Relaxed crystal structures

KLiP2O6 (C2/c), relaxed in r2SCAN:
{"group": "C2/c", "cell": {"a": 13.705, "b": 13.814, "c": 11.844, "beta": 90.34}, "sites": [["K", "8f", 0.1272, 0.1254, 0.4707], ["K", "8f", 0.1539, 0.3764, 0.0428], ["Li", "8f", 0.0688, 0.1868, 0.9338], ["Li", "8f", 0.1929, 0.4202, 0.3725], ["P", "4e", 0, 0.4788, 0.25], ["P", "4e", 0, 0.9639, 0.25], ["P", "8f", 0.0799, 0.3692, 0.5992], ["P", "8f", 0.1499, 0.0967, 0.1639], ["P", "8f", 0.2082, 0.2595, 0.7496], ["O", "8f", 0.0021, 0.0877, 0.6403], ["O", "8f", 0.0032, 0.4497, 0.6421], ["O", "8f", 0.0208, 0.2936, 0.5415], ["O", "8f", 0.0812, 0.1501, 0.0892], ["O", "8f", 0.0914, 0.0367, 0.2587], ["O", "8f", 0.0941, 0.426, 0.2586], ["O", "8f", 0.1194, 0.3308, 0.7193], ["O", "8f", 0.1605, 0.4167, 0.5359], ["O", "8f", 0.1918, 0.2277, 0.8684], ["O", "8f", 0.1985, 0.1701, 0.2543], ["O", "8f", 0.2259, 0.0347, 0.1115], ["O", "8f", 0.2227, 0.1887, 0.6571]]}

KLiSO4 (Pna21), relaxed in r2SCAN:
{"group": "Pna2_1", "cell": {"a": 8.421, "b": 8.914, "c": 5.204}, "sites": [["K", "4a", 0.0029, 0.2415, 0], ["Li", "4a", 0.1928, 0.5853, -0.0052], ["S", "4a", 0.2076, 0.4206, 0.4951], ["O", "4a", 0.0327, 0.4176, 0.5082], ["O", "4a", 0.2361, 0.7818, 0.8683], ["O", "4a", 0.2603, 0.5524, 0.3432], ["O", "4a", 0.2729, 0.4315, 0.7592]]}

K2LiGaAs2 (Cmce), relaxed in r2SCAN:
{"group": "Cmce", "cell": {"a": 12.453, "b": 15.299, "c": 6.23}, "sites": [["K", "8e", 0.25, 0.1731, 0.25], ["K", "8f", 0, 0.1716, 0.7184], ["Li", "8d", 0.3798, 0, 0], ["Ga", "8d", 0.1317, 0, 0], ["As", "8e", 0.25, 0.407, 0.25], ["As", "8f", 0, 0.0926, 0.2111]]}
